Relaxed surfaces of KGaTe2 (C2/c)

Miller indices refer to the conventional cell with roughly a = 11.8 Å, b = 11.8 Å, c = 16.5 Å, beta = 100.4°. A slab's termination, or an adsorbate's site, needn't be the most stable one. Unless it was free, the lattice is the bulk crystal's, which may come from another functional.

A (001) slab (8 Ga, 8 K and 16 Te atoms), relaxed in r2SCAN+rVV10:
32
Lattice="8.329 0 0 -0.0019 8.329 0 0 0 29.7207" pbc="T T F"
Te 6.934 1.994 7.722
Te 7.031 6.137 7.761
K 3.329 6.121 8.673
K 3.363 2.005 8.913
Ga 7.168 4.037 9.335
Ga 7.159 8.257 9.311
Te 1.1 8.161 10.627
Te 1.077 4.131 10.709
Te 5.1 8.105 10.939
Te 5.155 4.177 11.022
Ga 1.023 1.957 12.157
Ga 5.222 1.953 12.353
K 7.345 6.247 12.931
K 3.064 6.104 13.13
Te 3.058 1.956 13.843
Te 7.356 1.771 13.854
Te 5.269 6.373 15.878
Te 0.971 6.558 15.867
K 5.263 2.225 16.59
K 0.982 2.082 16.789
Ga 3.105 6.376 17.368
Ga 7.304 6.372 17.564
Te 3.172 4.152 18.698
Te 3.227 0.224 18.781
Te 7.25 4.198 19.011
Te 7.227 0.168 19.093
Ga 1.168 0.072 20.409
Ga 1.159 4.292 20.385
K 4.964 6.324 20.808
K 4.998 2.208 21.048
Te 1.296 2.192 21.959
Te 1.393 6.335 21.998

A (110) slab (16 Ga, 16 K and 32 Te atoms), relaxed in r2SCAN+rVV10 with the first 36 atoms held:
64
Lattice="8.329 0 0 -1.8809 16.2737 0 0 0 33.5358" pbc="T T F"
Te 0.195 4.576 12.163
Te 4.173 4.605 12.157
Te 2.277 12.631 13.106
Te 6.255 12.66 13.1
Ga 0.111 14.056 13.384
Te 6.323 1.377 13.797
K 2.243 2.105 13.871
K 2.181 6.652 14.338
K 6.35 6.496 14.37
Te 0.084 9.36 14.927
Te 4.279 9.386 14.893
Ga 2.165 10.943 15.09
Ga 6.363 10.982 15.093
K 4.256 14.499 15.515
Te 0.089 15.397 15.635
Ga 6.337 2.733 16.053
Te 0.202 4.146 16.101
Te 4.163 4.173 16.111
Te 2.285 12.101 17.425
Te 6.247 12.128 17.435
Ga 0.111 13.541 17.483
Te 6.359 0.877 17.901
K 2.192 1.775 18.02
Ga 0.085 5.292 18.443
Ga 4.283 5.33 18.446
Te 2.169 6.888 18.643
Te 6.364 6.914 18.608
K 4.267 9.621 19.198
K 0.098 9.778 19.166
K 4.205 14.169 19.665
Te 0.125 14.897 19.739
Ga 6.337 2.217 20.152
Te 0.194 3.614 20.436
Te 4.171 3.642 20.43
Te 2.275 11.669 21.379
Te 6.253 11.697 21.373
Te 4.076 5.084 7.846
Te 0.158 5.245 7.767
Ga 6.328 4.07 8.347
Te 6.533 1.861 9.619
K 2.008 2.63 9.685
Ga 0.07 6.261 10.171
Ga 4.263 6.283 10.164
Te 2.158 7.826 10.526
Te 6.341 7.865 10.48
K 3.675 15.318 11.349
Te 0.167 15.735 11.445
K 4.266 10.291 11.526
K 0.084 10.436 11.533
Ga 6.342 3.181 11.909
Ga 0.106 13.093 21.627
K 6.364 5.838 22.002
K 2.182 5.983 22.01
Te 6.281 0.539 22.091
K 2.773 0.956 22.187
Te 4.29 8.447 23.01
Te 0.107 8.409 23.056
Ga 2.185 9.991 23.372
Ga 6.378 10.012 23.365
K 4.44 13.644 23.85
Te -0.085 14.413 23.917
Ga 0.12 12.204 25.189
Te 2.372 11.19 25.69
Te 6.29 11.029 25.769

A (11-1) slab (16 Ga, 16 K and 32 Te atoms), relaxed in r2SCAN+rVV10 with the first 26 atoms held:
64
Lattice="8.329 0 0 -1.8828 17.403 0 0 0 31.0557" pbc="T T F"
Ga 1.99 1.021 12.27
Ga 6.335 6.645 12.265
K 2.177 10.869 12.777
K 6.346 10.746 12.88
Te 2.281 17.13 12.903
Te 6.243 17.158 12.9
Te 2.004 3.287 13.61
K 6.084 2.612 13.891
K 2.239 6.646 14.528
Te 6.319 5.971 14.81
Te 0.198 9.502 15.52
Te 4.159 9.53 15.516
K 0.094 15.914 15.539
K 4.263 15.792 15.642
Ga 6.333 8.236 16.15
Ga 1.988 2.612 16.155
Te 6.36 13.129 16.41
Te 2.165 13.123 16.453
Te 4.154 1.226 16.588
Te 8.132 1.249 16.569
Ga 0.081 11.624 17.036
Ga 4.279 11.659 17.02
Te 1.966 4.862 17.498
K 6.133 4.015 17.82
K 2.188 8.328 18.336
Te 6.355 7.482 18.658
Te 0.144 6.721 7.631
Te 4.11 6.533 7.801
K 4.287 12.749 8.207
Ga 6.357 5.861 8.702
Te 2.221 15.495 8.804
Te 6.165 15.71 8.826
Ga 0.088 16.808 9.012
Te 2.164 10.236 9.062
Te 6.313 10.262 9.115
Ga 0.062 8.705 9.343
Ga 4.249 8.669 9.356
Te 2.124 1.82 9.749
K 5.937 0.959 10.003
K 1.968 5.317 10.389
Te 6.607 4.407 10.831
Ga 2.134 14.989 11.41
Ga 6.35 15.033 11.393
Te 4.118 7.878 11.86
Te 0.176 8.006 11.878
Te 4.261 13.526 11.889
Te 0.059 13.612 12.191
Ga 8.206 0.829 19.149
Ga 4.079 0.761 19.158
Te 0.169 11.077 19.617
Te 4.199 11.127 19.575
Te 4.284 16.612 19.638
K 6.354 13.778 19.844
K 2.172 13.91 19.793
Te 0.072 16.656 19.751
Ga 2.005 4.249 20.037
Ga 6.326 9.65 20.172
Te -0.217 2.947 20.652
Te 4.169 2.865 20.665
Te 2.097 6.292 21.513
K 5.781 6.02 21.737
K 2.512 9.49 22.248
K 1.937 1.274 22.591
Te 6.164 9.338 22.671

A (11-2) slab (16 Ga, 16 K and 32 Te atoms), relaxed in r2SCAN+rVV10 with the first 18 atoms held:
64
Lattice="8.329 0 0 -1.8847 21.9007 0 0 0 28.9386" pbc="T T F"
Te 0.082 10.361 12.34
Te 4.277 10.352 12.297
K 2.192 2.109 13.949
Ga 0.107 17.891 13.927
K 2.179 8.142 13.999
Te 0.194 5.139 14.142
Te 4.171 5.153 14.117
K 6.348 8.063 14.138
Te 0.085 20.47 14.389
Te 6.359 1.43 14.549
K 0.096 13.837 14.8
Te 2.273 16.748 14.822
Te 6.251 16.762 14.796
K 4.265 13.759 14.94
Ga 6.337 4.009 15.011
K 4.252 19.792 14.989
Te 2.167 11.549 16.642
Te 6.362 11.54 16.599
Te 0.195 14.931 8.182
Ga 0.127 12.438 8.365
Te 2.282 11.105 8.605
Te 6.27 11.152 8.568
K 4.197 14.112 8.82
K 4.292 8.261 9.362
K 0.118 8.404 9.372
Te 4.275 2.331 10.734
Te 2.179 6.098 10.713
Te 6.412 6.123 10.704
Te 0.209 2.183 10.854
Ga 0.125 15.134 10.857
K 0.725 21.195 11.008
Ga 6.358 11.569 11.236
Ga 2.169 11.553 11.268
Te 0.037 17.655 11.272
Te 4.264 20.633 11.389
Ga 4.313 4.74 11.529
Ga 0.115 4.637 11.559
Te 6.252 14.08 11.81
Ga 6.339 1.221 11.91
Te 2.288 14.062 11.874
K 4.339 17.404 11.917
K 2.105 4.497 17.021
Ga 0.106 20.68 17.029
Te 0.192 7.82 17.128
Te 4.157 7.839 17.065
Ga 2.131 17.161 17.409
Ga 6.33 17.263 17.38
Te 2.18 1.268 17.549
Te 6.407 4.246 17.666
Ga 0.086 10.332 17.703
Ga 4.276 10.347 17.671
K 5.719 0.705 17.931
Ga 6.319 6.766 18.081
Te 6.236 19.717 18.085
Te 0.033 15.778 18.235
Te 4.265 15.803 18.226
Te 2.169 19.57 18.204
K 6.326 13.496 19.567
K 2.152 13.64 19.576
K 2.248 7.789 20.118
Te 4.162 10.796 20.333
Te 0.174 10.749 20.37
Ga 6.317 9.463 20.574
Te 6.249 6.97 20.757

A (110) slab (16 Ga, 16 K and 32 Te atoms), relaxed in r2SCAN+rVV10 with the first 32 atoms held:
64
Lattice="8.329 0 0 -1.8809 16.2737 0 0 0 31.1689" pbc="T T F"
Te 2.285 12.101 12.105
Te 6.247 12.128 12.115
Ga 0.111 13.541 12.163
Te 6.359 0.877 12.581
K 2.192 1.775 12.7
Ga 0.085 5.292 13.123
Ga 4.283 5.33 13.126
Te 2.169 6.888 13.323
Te 6.364 6.914 13.288
K 0.098 9.778 13.846
K 4.267 9.621 13.878
K 4.205 14.169 14.345
Te 0.125 14.897 14.418
Ga 6.337 2.217 14.832
Te 0.194 3.614 15.116
Te 4.171 3.642 15.11
Te 2.275 11.669 16.059
Te 6.253 11.697 16.053
Ga 0.109 13.094 16.337
Te 6.321 0.414 16.75
K 2.241 1.142 16.824
K 6.348 5.533 17.323
K 2.179 5.689 17.291
Te 4.277 8.423 17.846
Te 0.082 8.397 17.88
Ga 2.163 9.98 18.043
Ga 6.361 10.019 18.046
K 4.254 13.536 18.468
Te 0.087 14.434 18.588
Ga 6.335 1.77 19.006
Te 0.2 3.183 19.054
Te 4.161 3.21 19.064
Te 6.267 12.463 7.642
Te 2.322 12.675 7.782
Te 6.321 1.518 8.297
K 2.833 1.861 8.468
Ga 0.06 13.518 8.5
K 6.387 6.587 9.726
K 2.197 6.725 9.818
Te 0.108 9.352 9.775
Te 4.28 9.369 9.774
Ga 2.183 10.961 9.759
Ga 6.365 10.962 9.78
K 4.444 14.656 9.921
Te -0.185 15.371 10.276
Ga 6.378 2.58 10.576
Te 0.218 4.08 10.78
Te 4.228 4.131 10.79
Te 2.218 11.18 20.379
Te 6.228 11.23 20.389
Ga 0.068 12.73 20.593
Te 4.75 16.214 20.892
K 2.002 0.655 21.248
Ga 0.081 4.349 21.389
Ga 4.263 4.35 21.41
Te 2.166 5.941 21.395
Te 6.338 5.959 21.394
K 4.25 8.586 21.35
K 0.059 8.723 21.443
Ga 6.386 1.793 22.669
K 3.613 13.45 22.701
Te 0.125 13.793 22.871
Te 4.124 2.636 23.386
Te 0.179 2.847 23.527

A (11-1) slab (16 Ga, 16 K and 32 Te atoms), relaxed in r2SCAN+rVV10 with the first 32 atoms held:
64
Lattice="8.329 0 0 -1.8828 17.403 0 0 0 32.2329" pbc="T T F"
K 2.192 2.157 12.507
Te 6.359 1.31 12.828
Ga 2.163 11.916 13.306
Ga 6.361 11.951 13.291
Te 4.171 4.945 13.738
Te 0.194 4.923 13.757
Te 0.082 10.445 13.916
Te 4.277 10.452 13.873
Ga 6.337 3.559 14.171
Ga 0.109 15.338 14.176
K 2.179 7.783 14.684
K 6.348 7.66 14.787
Te 2.283 14.044 14.81
Te 6.245 14.073 14.806
Te 2.006 0.201 15.516
K 4.203 16.929 15.798
K 2.241 3.56 16.435
Te 6.321 2.885 16.717
Te 0.2 6.416 17.427
Te 4.161 6.445 17.423
K 0.096 12.828 17.446
K 4.265 12.706 17.549
Ga 6.335 5.151 18.056
Ga 0.107 16.929 18.061
Te 6.362 10.043 18.317
Te 2.167 10.037 18.36
Te 2.273 15.544 18.494
Te 6.251 15.566 18.476
Ga 0.083 8.538 18.942
Ga 4.281 8.573 18.927
Te 1.968 1.776 19.405
K 6.135 0.929 19.726
Te 0.157 14.557 7.74
K 2.099 0.369 8.583
Te 4.142 3.349 9.618
Te 0.182 3.359 9.617
Ga 0.123 13.971 10.148
K 4.282 9.801 10.363
K 0.072 9.881 10.407
Ga 6.328 2.605 10.629
Te 6.348 6.984 10.65
Te 2.171 6.997 10.702
Te 2.243 12.495 10.762
Te 6.278 12.575 10.758
Ga 0.092 5.482 11.211
Ga 4.262 5.492 11.189
Te 0.181 16.142 11.711
K 4.174 15.167 11.824
K 2.271 5.322 20.408
Te 6.263 4.347 20.522
Ga 2.182 14.997 21.044
Ga 6.353 15.007 21.022
Te 0.166 7.914 21.475
Te 4.201 7.994 21.471
Te 4.274 13.492 21.531
Ga 1.999 0.481 21.604
Te 0.096 13.505 21.583
K 6.372 10.607 21.826
K 2.162 10.688 21.87
Ga 6.321 6.518 22.084
Te 2.302 17.14 22.615
Te 6.263 17.13 22.616
K 6.228 2.716 23.649
Te 6.287 5.932 24.493

A (001) slab (16 Ga, 16 K and 32 Te atoms), relaxed in r2SCAN+rVV10 with the first 32 atoms held:
64
Lattice="8.329 0 0 -0.0019 8.329 0 0 0 45.8852" pbc="T T F"
Te 5.218 6.322 15.884
Te 1.023 6.359 15.862
K 5.207 2.242 16.616
K 1.038 2.192 16.768
Ga 3.104 6.338 17.454
Ga 7.302 6.337 17.492
Te 3.225 0.194 18.874
Te 7.187 0.201 18.901
Te 3.215 4.172 18.901
Te 7.193 4.163 18.929
Ga 1.052 0.085 20.311
Ga 1.05 4.283 20.349
K 5.195 6.349 21.035
K 5.145 2.181 21.187
Te 1.066 2.169 21.919
Te 1.027 6.364 21.941
Te 5.419 0.083 23.945
Te 5.38 4.278 23.967
K 1.301 4.267 24.698
K 1.252 0.098 24.85
Ga 5.397 2.164 25.536
Ga 5.394 6.362 25.575
Te 3.231 2.276 26.984
Te 7.582 2.285 26.956
Te 7.588 6.246 26.984
Te 3.221 6.253 27.012
Ga 3.343 0.11 28.431
Ga 7.474 0.111 28.393
K 5.408 4.255 29.117
K 1.239 4.205 29.269
Te 1.228 0.126 30.001
Te 5.424 0.088 30.023
Te 6.952 2.098 7.732
Te 7.045 6.179 7.776
K 3.333 6.159 8.689
K 3.363 2.096 8.915
Ga 7.177 0.002 9.275
Ga 7.173 4.107 9.394
Te 1.11 8.234 10.586
Te 1.076 4.197 10.794
Te 5.118 8.177 10.886
Te 5.159 4.237 11.096
Ga 1.018 1.984 12.181
Ga 5.234 1.98 12.369
K 7.344 6.369 12.948
K 3.071 6.347 13.096
Te 3.066 1.825 13.847
Te 7.357 1.729 13.88
Te 3.38 4.623 32.038
Te 7.419 4.719 32.005
K 3.375 0.1 32.789
K 7.431 0.079 32.937
Ga 1.212 4.468 33.516
Ga 5.428 4.463 33.704
Te 1.287 2.21 34.789
Te 1.326 6.6 35
Te 5.371 2.251 35.091
Te 5.334 6.543 35.3
Ga 7.602 2.34 36.491
Ga 7.598 6.446 36.611
K 3.083 4.351 36.97
K 3.113 0.288 37.196
Te 7.73 0.269 38.11
Te 7.823 4.35 38.153
